Relaxed point defects in Na2Al2Si2Te2Se5S (P-1)

Each is one defect in a periodic cell, named by the atoms that it adds and removes. Nearby atoms may have rearranged, and its site needn't be the most stable one. Unless it was free, the lattice is the bulk crystal's, which may come from another functional.

One interstitial Te atom (Al8Na8S4Se20Si8Te9, charge -1, atomic moments summing to 0.6 μB), relaxed in r2SCAN+rVV10:
57
Lattice="7.4513 7.265 -0.1171 -7.7501 7.5622 0.0818 -2.1151 1.8506 13.9141" pbc="T T T"
Te 0.227 2.296 0.223
Se -1.993 6.336 0.645
Se 5.686 6.292 0.594
Se -2.082 10.203 0.677
Se -2.737 2.781 0.973
Na 1.085 6.17 1.452
Na -6.441 7.084 1.647
Si -2.188 12.025 2.033
Al -2.033 8.26 2.114
Si -2.188 4.641 2.168
Al 5.461 8.101 2.16
S -0.168 8.32 3.328
Se -4.071 8.384 3.415
Te -4.326 11.831 3.397
Se -0.361 11.959 3.385
Se -0.343 4.485 3.491
Se 3.485 8.156 3.525
S -0.189 0.979 3.593
Te -4.191 4.543 3.665
Al -0.347 6.576 4.687
Al -0.509 13.928 4.745
Si 3.612 6.308 4.809
Si -3.972 6.688 4.934
Na -1.901 9.957 5.069
Na -1.903 2.518 5.21
Te 1.645 6.169 6.325
Se -2.13 6.899 6.261
Se -2.336 13.749 6.278
Te -5.912 6.654 6.495
Te -4.08 10.339 7.53
Te 3.581 10.373 7.512
Se -0.176 2.5 7.623
Se -0.285 10.161 7.606
Na -0.48 6.714 8.782
Na -0.892 14.297 8.769
Si 1.554 10.192 8.937
Si -6.076 10.28 9.045
Al -2.074 10.173 9.211
Al -1.861 2.797 9.299
Se -5.905 8.318 10.21
Se 1.726 8.335 10.211
Te 1.776 4.799 10.329
Te 1.742 12.238 10.406
Se -1.924 4.828 10.504
S -2.116 8.371 10.531
Se -2.188 12.154 10.581
S -2.253 15.894 10.681
Al -0.192 8.451 11.664
Al -7.707 8.536 11.808
Si -0.32 12.065 11.874
Na 3.568 10.001 12.034
Na -4.105 10.108 12.013
Si -0.277 4.64 12.152
Se 0.439 6.663 13.096
Se -0.218 13.913 13.189
Se -0.207 10.247 13.252
Se -6.961 10.271 13.256

One interstitial Na atom (Al8Na9S4Se20Si8Te8, charge +1), relaxed in r2SCAN+rVV10:
57
Lattice="7.4513 7.265 -0.1171 -7.7501 7.5622 0.0818 -2.1151 1.8506 13.9141" pbc="T T T"
Se 5.766 6.242 0.468
Se -1.811 6.431 0.566
Se -2.088 10.203 0.629
Se -1.76 2.796 0.657
Na 1.195 2.804 1.531
Na 1.165 6.779 1.576
Na -6.403 6.518 1.681
Si -1.974 4.653 1.99
Al 5.58 8.101 1.982
Si -2.104 12.022 1.984
Al -2.01 8.294 2.096
Se 3.515 8.2 3.205
Se -4.08 8.33 3.324
S -0.042 0.984 3.379
Te -4.074 4.433 3.377
Se -0.214 4.602 3.442
S -0.203 8.462 3.39
Se -0.343 11.953 3.423
Te -4.152 11.842 3.473
Si 3.658 6.466 4.682
Al -0.286 6.662 4.686
Al -0.435 14.001 4.661
Si -3.939 6.562 4.763
Na -1.85 2.497 5.124
Na -1.981 9.888 5.144
Se -2.293 14.23 6.144
Se -2.153 6.734 6.165
Te 1.749 6.387 6.271
Te -5.845 6.489 6.357
Te 3.488 10.251 7.545
Se -0.249 2.483 7.713
Se -0.403 9.939 7.694
Te -4.126 10.369 7.652
Na -0.792 6.72 8.838
Na -0.939 14.117 8.828
Si 1.462 10.068 8.986
Si -6.145 10.198 9.096
Al -2.139 10.097 9.347
Al -1.988 2.672 9.362
Te 1.81 4.815 10.274
Se 1.612 8.214 10.3
Te 1.637 12.245 10.256
Se -5.985 8.385 10.456
Se -2.072 4.671 10.721
S -2.237 8.33 10.715
Se -2.231 12.082 10.723
S -2.409 15.741 10.699
Al -0.285 8.406 11.78
Si -0.128 4.626 11.887
Al -7.916 8.513 11.895
Si -0.289 12.046 11.902
Na 3.298 9.993 11.99
Na -4.198 10.133 12.104
Se 0.045 6.473 13.237
Se -0.125 13.885 13.241
Se 0.083 10.253 13.285
Se -7.58 10.4 13.393

One interstitial Al atom (Al9Na8S4Se20Si8Te8, charge +3), loosely relaxed in r2SCAN+rVV10:
57
Lattice="7.4513 7.265 -0.1171 -7.7501 7.5622 0.0818 -2.1151 1.8506 13.9141" pbc="T T T"
Se 5.678 6.187 0.321
Se -2.122 2.823 0.513
Se -2.337 10.106 0.576
Se -2.558 6.431 0.673
Al 3.327 6.244 0.866
Na 0.203 6.724 1.172
Al 5.648 8.217 1.833
Na -5.82 6.583 1.93
Si -2.074 11.884 1.917
Si -2.197 4.569 1.992
Al -2.341 8.302 2.213
Se 3.349 7.984 2.754
Te 3.385 4.355 2.971
Se -0.23 4.592 3.145
S -0.03 0.952 3.224
S -0.396 8.389 3.3
Se -0.356 11.917 3.326
Te -4.11 4.26 3.62
Se -4.208 8.384 3.7
Si 3.562 6.43 4.522
Al -0.387 6.542 4.549
Al -0.502 14 4.539
Si -3.97 6.465 4.938
Na -1.459 2.642 5.151
Na -1.932 9.547 5.403
Se -2.41 14.305 5.951
Te 1.698 6.424 6.118
Se -2.099 6.518 6.234
Te -6.008 6.34 6.37
Te 3.584 10.372 7.587
Se -0.055 2.685 7.736
Se -0.212 10.162 7.722
Te -4.041 10.652 7.698
Na -0.471 6.804 8.749
Na -0.673 14.194 8.783
Si 1.608 10.164 9.08
Si -6.003 10.296 9.197
Al -1.838 2.768 9.317
Al -2.012 10.2 9.286
Se 1.73 8.293 10.384
S -2.174 8.338 10.513
Se -5.899 8.445 10.526
Te 1.834 12.252 10.507
Te -5.747 12.386 10.636
S -2.289 15.766 10.55
Se -1.862 4.81 10.668
Se -2.075 12.082 10.783
Al -0.29 8.455 11.644
Al -7.886 8.555 11.903
Si -0.045 4.587 11.993
Na 3.9 10.08 11.96
Si -0.181 12.11 11.998
Na -3.899 10 12.126
Se -0.271 6.667 13.308
Se -0.311 13.927 13.328
Se -0.144 10.107 13.386
Se -7.942 10.402 13.501

One interstitial Al atom (Al9Na8S4Se20Si8Te8, charge +2, atomic moments summing to 0.5 μB), loosely relaxed in r2SCAN+rVV10:
57
Lattice="7.4513 7.265 -0.1171 -7.7501 7.5622 0.0818 -2.1151 1.8506 13.9141" pbc="T T T"
Se 5.532 6.235 0.417
Se -2.126 2.824 0.54
Se -2.322 10.146 0.597
Se -2.602 6.454 0.654
Na 0.188 6.663 0.973
Al 3.184 6.306 1.127
Na -5.771 6.666 1.889
Al 5.697 8.245 1.903
Si -2.074 11.928 1.948
Si -2.182 4.597 1.975
Al -2.278 8.318 2.189
Se 3.514 8.123 3.009
Se -0.187 4.621 3.082
Te 3.49 4.368 3.179
S -0.299 8.378 3.214
S 0.056 0.983 3.258
Se -0.323 11.958 3.33
Te -4.074 4.326 3.633
Se -4.117 8.436 3.715
Al -0.293 6.56 4.502
Si 3.657 6.48 4.646
Al -0.425 14.033 4.574
Si -3.904 6.512 4.943
Na -1.395 2.774 5.116
Na -1.758 9.657 5.298
Se -2.293 14.304 6.052
Te 1.718 6.369 6.158
Se -2.005 6.529 6.193
Te -5.919 6.364 6.401
Te 3.494 10.222 7.526
Se -0.091 2.423 7.689
Te -4.052 10.422 7.652
Se -0.259 10.054 7.765
Na -0.522 6.875 8.786
Na -0.693 14.105 8.811
Si 1.577 10.127 9.106
Si -6.043 10.211 9.146
Al -1.903 2.666 9.236
Al -2.062 10.144 9.327
Te 1.877 4.802 10.386
Se 1.71 8.286 10.446
Se -1.951 4.74 10.485
Te 1.758 12.262 10.46
S -2.349 15.714 10.534
S -2.187 8.333 10.626
Se -5.933 8.432 10.563
Se -2.162 12.123 10.681
Al -0.284 8.441 11.76
Si -0.156 4.621 11.872
Al -7.953 8.548 11.89
Na 3.862 10.073 11.953
Si -0.283 12.09 11.951
Na -3.988 10.129 12.086
Se -0.167 6.545 13.281
Se -0.377 13.921 13.285
Se -0.144 10.213 13.385
Se -8.014 10.434 13.407

One interstitial Si atom (Al8Na8S4Se20Si9Te8, charge +4), loosely relaxed in r2SCAN+rVV10:
57
Lattice="7.4513 7.265 -0.1171 -7.7501 7.5622 0.0818 -2.1151 1.8506 13.9141" pbc="T T T"
Se -2.301 6.679 0.544
Se -2.296 2.78 0.611
Se 5.047 6.31 0.55
Se -2.372 10.094 0.581
Si -3.956 8.352 0.914
Na 0.232 13.609 1.066
Na 1.903 6.748 1.755
Si -2.306 4.557 1.986
Al 5.41 8.208 2.085
Si -2.605 12.113 2.075
Al -1.625 8.392 2.222
Se -0.383 4.688 3.118
Se -0.621 11.865 3.127
Se -3.951 8.488 3.247
Te -4.388 4.503 3.331
S -7.788 8.415 3.256
S 0.141 8.442 3.414
Te 3.218 4.32 3.549
Se 3.595 8.374 3.648
Al -0.509 13.912 4.487
Al -0.287 6.581 4.624
Si -4.031 6.501 4.754
Si 3.651 6.458 4.88
Na -1.45 2.351 5.252
Na -1.788 10.267 5.303
Se -2.216 6.98 5.998
Se -2.201 13.864 6.184
Te 1.64 6.108 6.319
Te -5.95 6.518 6.268
Se -0.182 9.854 7.611
Te 3.62 10.238 7.571
Te -4.099 10.358 7.641
Se -0.076 2.531 7.853
Na -0.444 6.787 8.721
Na -0.71 14.255 8.777
Si 1.594 10.08 9.016
Al -1.987 10.066 9.169
Si -5.982 10.237 9.244
Al -1.882 2.672 9.403
Te 1.738 12.244 10.33
Se 1.735 8.276 10.414
Se -2.114 12.131 10.436
S -2.113 8.238 10.453
Te -5.766 12.383 10.62
Se -5.756 8.471 10.671
Se -2.02 4.639 10.804
S -2.278 15.754 10.773
Al -0.287 8.4 11.715
Si -0.308 12.043 11.81
Si -0.099 4.832 11.902
Al -7.776 8.403 11.898
Na 3.48 10.001 12.012
Na -3.449 10.074 12.043
Se -0.435 10.261 13.245
Se -0.186 6.55 13.324
Se -0.176 13.819 13.276
Se -7.966 10.367 13.573

One interstitial Si atom (Al8Na8S4Se20Si9Te8, charge +3, atomic moments summing to 0.6 μB), loosely relaxed in r2SCAN+rVV10:
57
Lattice="7.4513 7.265 -0.1171 -7.7501 7.5622 0.0818 -2.1151 1.8506 13.9141" pbc="T T T"
Se 5.078 6.231 0.51
Se -2.212 2.748 0.626
Se -2.136 6.566 0.615
Se -2.539 9.962 0.677
Si -4.144 8.06 1.093
Na 0.284 13.613 1.06
Na 1.905 6.701 1.77
Si -2.197 4.562 1.978
Al 5.457 8.132 2.046
Si -2.577 12.028 2.045
Al -1.643 8.318 2.271
Se -0.582 11.798 3.096
Se -0.331 4.554 3.234
S -7.728 8.337 3.211
Te -4.333 4.555 3.265
Te 3.252 4.31 3.542
S 0.144 8.356 3.458
Se -3.808 8.452 3.514
Se 3.657 8.359 3.619
Al -0.456 13.845 4.461
Al -0.248 6.499 4.68
Si -3.949 6.462 4.82
Si 3.706 6.446 4.862
Na -1.358 2.372 5.165
Na -1.704 10.182 5.27
Se -2.138 6.719 6.142
Se -2.144 13.854 6.161
Te -5.935 6.37 6.269
Te 1.727 6.169 6.356
Te 3.544 10.194 7.515
Te -4.108 10.359 7.607
Se -0.224 9.891 7.674
Se -0.078 2.543 7.785
Na -0.478 6.859 8.778
Na -0.658 14.304 8.751
Si 1.577 10.118 9.043
Al -2.047 10.13 9.201
Si -6.004 10.304 9.204
Al -1.914 2.716 9.299
Te 1.698 12.291 10.34
Se -2.147 12.209 10.436
Te 1.906 4.906 10.473
S -2.184 8.332 10.512
Se 1.684 8.368 10.505
Se -2.048 4.758 10.579
S -2.33 15.787 10.642
Se -5.826 8.553 10.651
Si -0.191 4.844 11.843
Al -0.361 8.486 11.774
Si -0.348 12.125 11.818
Al -7.868 8.546 11.857
Na 3.586 10.104 11.976
Na -3.581 10.205 12.089
Se -0.166 13.94 13.223
Se -0.296 6.572 13.279
Se -0.5 10.368 13.28
Se -8.05 10.511 13.426

S in place of one Na atom (Al8Na7S5Se20Si8Te8, charge +1), loosely relaxed in r2SCAN+rVV10:
56
Lattice="7.4513 7.265 -0.1171 -7.7501 7.5622 0.0818 -2.1151 1.8506 13.9141" pbc="T T T"
Se 5.405 6.28 0.45
Se -2.231 6.417 0.498
Se -2.139 2.706 0.592
Se -2.478 10.148 0.58
Na -6.541 6.665 1.594
Si -2.12 4.605 1.801
Si -2.328 12.005 1.831
Al 5.461 8.116 2.027
Al -2.164 8.253 2.077
S 1.491 5.689 2.513
S -0.277 8.406 3.232
Se -0.313 4.617 3.348
S -0.111 0.924 3.353
Te 3.326 4.341 3.38
Se 3.47 8.209 3.366
Se -4.163 8.36 3.425
Se -0.665 11.873 3.372
Te -3.84 4.373 3.636
Al -0.519 13.943 4.614
Al -0.3 6.735 4.665
Si 3.636 6.52 4.853
Si -3.903 6.614 4.853
Na -1.79 9.725 5.234
Na -1.85 2.165 5.327
Se -2.112 6.833 6.239
Se -2.283 14.032 6.246
Te -5.916 6.22 6.278
Te 1.658 6.323 6.323
Te 3.5 10.229 7.52
Se -0.06 2.609 7.627
Te -4.073 10.36 7.562
Se -0.204 9.969 7.696
Na -0.473 14.247 8.772
Na -0.459 6.821 8.87
Si 1.577 10.119 9.113
Si -6.023 10.292 9.129
Al -1.865 2.72 9.198
Al -2.041 10.142 9.219
Te 1.898 4.856 10.401
Se -2.133 12.2 10.449
S -2.275 15.734 10.445
Se -2.003 4.752 10.457
S -2.17 8.352 10.533
Se 1.696 8.351 10.535
Se -5.859 8.5 10.52
Te 1.734 12.25 10.466
Si -0.196 4.692 11.837
Al -0.354 8.453 11.841
Al -7.89 8.593 11.826
Si -0.37 12.061 11.892
Na 3.918 10.001 11.969
Na -3.538 10.219 12.208
Se -0.227 6.473 13.222
Se -0.305 13.947 13.189
Se -7.981 10.451 13.345
Se -0.49 10.323 13.36

S in place of one Na atom (Al8Na7S5Se20Si8Te8, charge -1), loosely relaxed in r2SCAN+rVV10:
56
Lattice="7.4513 7.265 -0.1171 -7.7501 7.5622 0.0818 -2.1151 1.8506 13.9141" pbc="T T T"
Se 5.521 6.288 0.338
Se -2.109 2.759 0.694
Se -2.216 10.075 0.751
Se -2.107 6.535 0.887
Na 0.779 6.673 1.476
Na -6.451 6.922 1.566
Si -1.978 12.065 1.8
Al 5.469 8.068 1.981
Si -1.996 4.622 2.054
Al -2.149 8.703 2.788
Se -0.058 12.062 2.978
Se 3.398 7.846 3.211
Se -0.09 4.508 3.338
Se -4.411 7.977 3.336
S -0.178 0.945 3.387
S -0.059 8.344 3.499
Te -3.979 11.632 3.492
Te -3.946 4.164 3.62
Al -0.4 13.862 4.526
S -2.38 10.306 4.582
Al -0.286 6.508 4.682
Si 3.691 6.275 4.808
Si -3.983 6.38 4.86
Na -1.675 2.479 5.167
Se -2.196 13.96 6.139
Se -2.142 6.587 6.199
Te 1.74 6.108 6.33
Te -5.951 6.228 6.395
Te 3.489 10.219 7.533
Se -0.268 9.962 7.624
Te -4.133 10.219 7.569
Se -0.116 2.557 7.747
Na -0.495 6.919 8.713
Na -0.619 14.304 8.738
Si 1.494 10.121 9.036
Al -2.079 10.121 9.183
Si -6.014 10.273 9.176
Al -1.934 2.743 9.28
Te 1.831 4.884 10.394
Te 1.66 12.278 10.368
Se -2.021 4.797 10.533
Se 1.714 8.37 10.476
Se -2.205 12.148 10.5
S -2.15 8.356 10.561
Se -5.915 8.501 10.6
S -2.335 15.79 10.576
Al -0.294 8.472 11.785
Si -0.197 4.754 11.89
Al -7.919 8.612 11.903
Si -0.384 12.132 11.86
Na 3.78 10.156 12.063
Na -3.734 10.044 12.321
Se -0.318 13.946 13.232
Se -0.122 6.569 13.269
Se -0.299 10.349 13.291
Se -7.858 10.524 13.372

S in place of one Al atom (Al7Na8S5Se20Si8Te8, charge +1), loosely relaxed in r2SCAN+rVV10:
56
Lattice="7.4513 7.265 -0.1171 -7.7501 7.5622 0.0818 -2.1151 1.8506 13.9141" pbc="T T T"
Se -2.38 10.433 0.294
Se 5.515 6.34 0.454
Se -2.212 2.763 0.694
Se -2.177 6.332 0.667
Na -6.497 6.672 1.65
Na 1.625 6.412 1.654
Si -2.227 12.032 1.836
Al 5.479 8.113 2.036
Si -2.108 4.491 2.124
S -2.031 8.132 2.104
S -0.254 8.165 3.207
Se -0.4 11.863 3.217
Se -0.201 4.451 3.338
S -0.115 0.891 3.387
Se 3.479 8.145 3.381
Te -4.243 11.784 3.394
Te -4.129 4.327 3.617
Se -4.21 8.227 3.577
Al -0.504 13.849 4.582
Si 3.661 6.316 4.733
Al -0.336 6.398 4.688
Si -3.955 6.459 4.94
Na -2.009 9.858 5.109
Na -1.754 2.299 5.239
Se -2.105 6.768 6.237
Se -2.278 13.958 6.186
Te 1.701 6.379 6.28
Te -5.945 6.498 6.41
Te 3.518 10.273 7.517
Se -0.247 10.043 7.624
Te -4.112 10.461 7.599
Se -0.102 2.622 7.709
Na -0.501 6.79 8.814
Na -0.646 14.28 8.78
Si 1.541 10.153 9.032
Al -2.053 10.191 9.194
Si -6.04 10.313 9.172
Al -1.905 2.749 9.275
Se 1.679 8.359 10.426
Te 1.718 12.274 10.409
Te 1.868 4.885 10.453
S -2.184 8.384 10.491
Se -2.152 12.216 10.49
S -2.31 15.775 10.543
Se -2.015 4.775 10.555
Se -5.878 8.519 10.56
Al -0.34 8.474 11.742
Si -0.198 4.701 11.917
Al -7.897 8.629 11.881
Si -0.351 12.126 11.873
Na 3.811 10.019 12.033
Na -3.609 10.219 12.204
Se -0.214 6.57 13.216
Se -0.219 13.967 13.213
Se -0.426 10.324 13.284
Se -7.917 10.482 13.422

S in place of one Si atom (Al8Na8S5Se20Si7Te8, charge +2), loosely relaxed in r2SCAN+rVV10:
56
Lattice="7.4513 7.265 -0.1171 -7.7501 7.5622 0.0818 -2.1151 1.8506 13.9141" pbc="T T T"
Se 5.862 6.014 0.548
Se -2.122 6.284 0.455
Se -1.779 2.606 0.561
Se -3.21 9.984 0.625
Na 0.886 6.781 1.302
Si -1.903 4.481 1.849
Na -6.438 6.422 1.896
Al 5.601 8.018 1.987
Al -2.412 8.098 2.002
S -2.072 11.826 2.027
Se 3.417 7.87 2.964
Se -0.015 4.624 3.115
S -0.535 8.482 3.178
Te -3.952 4.07 3.298
S -0.094 1.054 3.45
Se -4.327 8.041 3.461
Te -4.018 11.73 3.602
Se 0.01 12.06 4.211
Al -0.349 6.612 4.415
Si -3.911 6.194 4.679
Si 3.68 6.439 4.693
Al -0.628 14.242 4.835
Na -1.488 2.965 5.188
Na -2.156 9.515 5.259
Se -2.116 6.392 6.063
Te 1.641 6.362 6.105
Te -5.945 5.832 6.24
Se 5.306 6.963 6.214
Te 3.573 10.148 7.56
Te -4.107 10.486 7.635
Se -0.336 10.055 7.655
Se -0.157 2.404 7.797
Na -0.663 6.896 8.767
Na -0.886 14.268 8.896
Si 1.52 10.163 8.98
Si -6.059 10.293 9.171
Al -2.079 10.23 9.299
Al -1.909 2.749 9.421
Te 1.681 12.382 10.204
Te 1.857 4.95 10.288
Se 1.683 8.33 10.303
S -2.173 8.444 10.625
Se -5.793 8.532 10.572
Se -2.014 4.778 10.713
Se -2.186 12.224 10.661
S -2.266 15.907 10.87
Al -0.243 8.513 11.731
Si -0.09 4.818 11.91
Na 3.372 10.135 11.938
Si -0.251 12.186 11.857
Al -7.72 8.644 11.984
Na -3.903 10.325 12.211
Se -0.001 6.652 13.247
Se 0.041 10.38 13.226
Se -0.08 13.962 13.27
Se -7.578 10.597 13.504

S in place of one Si atom (Al8Na8S5Se20Si7Te8, charge +1, atomic moments summing to 0.6 μB), loosely relaxed in r2SCAN+rVV10:
56
Lattice="7.4513 7.265 -0.1171 -7.7501 7.5622 0.0818 -2.1151 1.8506 13.9141" pbc="T T T"
Se 6.185 6.335 0.357
Se -1.799 2.786 0.528
Se -2.051 6.456 0.522
Se -2.828 10.166 0.793
Na 1.015 6.832 1.399
Na -6.363 6.588 1.848
Al 5.746 8.105 1.848
Si -1.876 4.6 1.851
Al -2.235 8.23 2.119
S -2.253 11.753 2.238
Se 3.544 7.858 2.91
Se 0.002 4.683 3.142
Te -3.937 4.148 3.267
S -0.382 8.515 3.335
S -0.034 1.184 3.439
Se -4.219 8.126 3.494
Te -4.067 11.643 3.932
Se -0.029 12.117 4.107
Al -0.286 6.618 4.517
Si -3.886 6.24 4.683
Si 3.691 6.483 4.694
Al -0.619 14.32 4.742
Na -1.549 2.959 5.133
Na -2.059 9.582 5.302
Se -2.108 6.37 6.102
Te -5.976 5.865 6.166
Te 1.708 6.474 6.205
Se 5.352 7.037 6.176
Te 3.497 10.17 7.509
Se -0.199 2.496 7.734
Se -0.392 10.088 7.663
Te -4.146 10.405 7.661
Na -0.759 6.752 8.802
Na -0.874 14.151 8.835
Si 1.476 10.121 8.972
Si -6.13 10.264 9.165
Al -2.12 10.173 9.327
Al -1.976 2.706 9.356
Se 1.616 8.248 10.236
Te 1.661 12.314 10.215
Te 1.803 4.878 10.34
Se -5.951 8.458 10.511
S -2.22 8.371 10.632
S -2.378 15.75 10.642
Se -2.09 4.709 10.684
Se -2.23 12.143 10.705
Al -0.275 8.422 11.727
Si -0.183 4.683 11.93
Al -7.921 8.59 11.912
Si -0.269 12.117 11.86
Na 3.358 9.89 12.041
Na -4.049 10.209 12.148
Se -0.023 6.556 13.23
Se 0.079 10.298 13.201
Se -0.111 13.927 13.213
Se -7.715 10.451 13.42

Se in place of one Na atom (Al8Na7S4Se21Si8Te8, charge +1), loosely relaxed in r2SCAN+rVV10:
56
Lattice="7.4513 7.265 -0.1171 -7.7501 7.5622 0.0818 -2.1151 1.8506 13.9141" pbc="T T T"
Se 5.651 6.233 0.422
Se -2.027 6.324 0.58
Se -2.285 10.097 0.576
Se -2.053 2.724 0.657
Se 1.412 4.685 1.485
Na -6.317 6.6 1.806
Si -2.231 11.967 1.822
Si -2.174 4.558 1.988
Al 5.51 8.069 1.997
Al -2.065 8.199 2.1
Te 3.337 4.274 3.19
Se 3.427 8.222 3.19
S -0.238 8.349 3.333
S -0.109 0.873 3.38
Se -4.115 8.355 3.394
Se -0.648 11.798 3.422
Te -4.23 4.432 3.465
Se -0.445 4.42 3.522
Si 3.523 6.506 4.623
Al -0.39 6.58 4.619
Al -0.59 13.896 4.618
Si -4.017 6.57 4.812
Na -1.952 2.198 5.219
Na -1.909 9.594 5.243
Se -2.451 13.937 6.122
Te 1.647 6.272 6.212
Se -2.211 6.659 6.199
Te -5.994 6.372 6.332
Te -4.065 10.418 7.609
Te 3.547 10.392 7.557
Se -0.119 2.677 7.668
Se -0.237 10.031 7.685
Na -0.612 14.367 8.745
Na -0.467 6.918 8.804
Si 1.568 10.217 9.062
Si -6.045 10.308 9.117
Al -1.873 2.844 9.293
Al -2.035 10.21 9.259
Te 1.929 4.896 10.358
Te 1.728 12.336 10.422
S 5.453 8.303 10.469
Se 1.719 8.437 10.477
Se -5.881 8.544 10.534
Se -2.126 12.252 10.514
Se -1.951 4.868 10.627
S -2.121 8.418 10.608
Al -0.272 8.663 11.818
Si -0.077 4.66 11.882
Al -7.88 8.665 11.885
Si -0.328 12.156 11.915
Na 3.782 10.119 12.021
Na -3.684 10.208 12.176
Se 0.359 6.62 13.127
Se -0.253 14.021 13.224
Se -0.375 10.425 13.402
Se -7.85 10.513 13.445

Se in place of one Na atom (Al8Na7S4Se21Si8Te8, charge -1), loosely relaxed in r2SCAN+rVV10:
56
Lattice="7.4513 7.265 -0.1171 -7.7501 7.5622 0.0818 -2.1151 1.8506 13.9141" pbc="T T T"
Se 5.652 6.214 0.524
Se -2.308 6.317 0.625
Se -2.251 2.673 0.737
Se -2.251 10.122 0.687
Na -6.171 6.639 1.86
Si -2.186 11.978 2.017
Si -2.114 4.521 2.07
Al 5.514 8.047 2.081
Al -2.075 8.191 2.138
S -0.217 8.309 3.313
Se -0.29 4.42 3.393
Se 3.545 8.181 3.427
Se -0.349 11.889 3.353
Se -4.09 8.317 3.485
S -7.8 8.443 3.477
Te -4.247 11.803 3.46
Te -4.161 4.387 3.57
Al -0.301 6.495 4.574
Si 3.671 6.357 4.749
Al -0.461 13.904 4.66
Si -3.915 6.535 4.886
Na -1.854 9.818 5.086
Na -1.777 2.401 5.156
Se -2.078 6.664 6.218
Se -2.263 13.963 6.228
Te 1.688 6.233 6.255
Te -5.886 6.431 6.419
Te -4.096 10.351 7.51
Te 3.502 10.269 7.611
Se -0.127 2.674 7.693
Se -0.198 10.003 7.656
Na -0.637 14.408 8.707
Na -0.458 6.984 8.836
Si -6.015 10.246 9.095
Si 1.528 10.117 9.154
Al -2.05 10.233 9.151
Al -1.89 2.862 9.313
Se -2.068 12.314 10.355
Te 1.772 12.272 10.447
Te -5.755 12.352 10.439
S 5.378 8.31 10.462
Se -5.946 8.474 10.517
S -2.284 8.482 10.479
Se -1.883 4.882 10.653
Se 1.481 8.418 10.658
Si 0.004 4.606 11.89
Al -7.946 8.622 11.859
Si -0.345 12.163 11.854
Al -0.657 8.507 12.041
Na 3.802 10.101 12.125
Na -3.583 10.352 12.218
Se 0.507 6.387 13.236
Se -0.372 14.003 13.188
Se -7.903 10.428 13.418
Se -0.567 10.505 13.357
Se -1.696 7.214 13.821

Se in place of one Al atom (Al7Na8S4Se21Si8Te8, charge +1), loosely relaxed in r2SCAN+rVV10:
56
Lattice="7.4513 7.265 -0.1171 -7.7501 7.5622 0.0818 -2.1151 1.8506 13.9141" pbc="T T T"
Se -2.375 10.399 0.375
Se -2.388 6.302 0.498
Se 5.46 6.325 0.486
Se -2.249 2.727 0.694
Na 1.64 6.524 1.66
Na -6.446 6.722 1.697
Si -2.241 12.068 1.923
Si -2.144 4.548 2.017
Se -2.096 8.287 2.016
Al 5.46 8.12 2.075
Se -0.218 4.561 3.207
Se -0.384 11.925 3.234
S -0.126 8.308 3.33
S -0.118 0.932 3.403
Te -4.257 11.802 3.438
Se 3.502 8.177 3.47
Te -4.116 4.352 3.58
Se -4.223 8.304 3.585
Al -0.312 6.473 4.638
Al -0.495 13.905 4.621
Si 3.675 6.328 4.792
Si -3.942 6.481 4.911
Na -1.899 9.862 5.14
Na -1.689 2.482 5.2
Se -2.09 6.74 6.21
Se -2.262 13.927 6.23
Te 1.686 6.202 6.286
Te -5.916 6.48 6.406
Te 3.509 10.203 7.505
Se -0.226 9.99 7.647
Te -4.116 10.353 7.582
Se -0.088 2.523 7.715
Na -0.437 6.811 8.79
Na -0.612 14.272 8.775
Si 1.561 10.13 9.056
Al -2.057 10.141 9.184
Si -6.028 10.275 9.175
Al -1.909 2.705 9.257
Te 1.859 4.87 10.428
Te 1.702 12.257 10.43
Se -2.018 4.755 10.499
S -2.166 8.327 10.472
Se 1.702 8.365 10.488
Se -2.175 12.177 10.46
S -2.315 15.741 10.536
Se -5.875 8.498 10.588
Al -0.347 8.445 11.755
Si -0.215 4.7 11.882
Al -7.911 8.605 11.881
Si -0.39 12.111 11.861
Na 3.899 10.028 12.076
Na -3.585 10.107 12.178
Se -0.238 6.54 13.226
Se -0.306 13.941 13.219
Se -0.501 10.312 13.276
Se -7.949 10.481 13.396

Se in place of one Si atom (Al8Na8S4Se21Si7Te8, charge +2), loosely relaxed in r2SCAN+rVV10:
56
Lattice="7.4513 7.265 -0.1171 -7.7501 7.5622 0.0818 -2.1151 1.8506 13.9141" pbc="T T T"
Se 5.92 6.112 0.493
Se -2.127 6.317 0.469
Se -1.799 2.647 0.56
Se -3.127 10.002 0.615
Na 0.891 6.779 1.291
Si -1.897 4.512 1.859
Na -6.382 6.547 1.879
Al -2.368 8.13 2.019
Al 5.608 8.055 1.977
Se -1.995 11.766 2.002
Se 3.427 7.867 2.96
Se 0.004 4.639 3.113
S -0.489 8.5 3.197
Te -3.947 4.093 3.309
S -0.091 1.09 3.452
Se -4.28 8.078 3.487
Te -3.998 11.734 3.726
Se 0.086 12.096 4.268
Al -0.31 6.622 4.424
Si -3.875 6.22 4.694
Si 3.692 6.477 4.719
Al -0.605 14.285 4.847
Na -1.474 3.017 5.202
Na -2.115 9.489 5.308
Se -2.075 6.399 6.072
Te 1.661 6.401 6.132
Se 5.328 6.996 6.226
Te -5.908 5.913 6.275
Te 3.534 10.142 7.535
Te -4.131 10.417 7.635
Se -0.357 10.073 7.651
Se -0.175 2.401 7.785
Na -0.673 6.859 8.774
Na -0.891 14.234 8.892
Si 1.498 10.154 8.976
Si -6.088 10.271 9.176
Al -2.097 10.207 9.301
Al -1.948 2.725 9.393
Te 1.671 12.369 10.205
Te 1.824 4.924 10.295
Se 1.663 8.305 10.275
S -2.188 8.413 10.616
Se -5.86 8.506 10.573
Se -2.047 4.754 10.686
Se -2.211 12.196 10.664
S -2.334 15.845 10.791
Al -0.253 8.477 11.718
Si -0.269 12.161 11.847
Si -0.135 4.767 11.907
Al -7.816 8.625 11.962
Na 3.364 10.077 11.953
Na -3.92 10.283 12.178
Se -0.007 6.615 13.234
Se 0.047 10.349 13.208
Se -0.128 13.944 13.251
Se -7.659 10.539 13.463
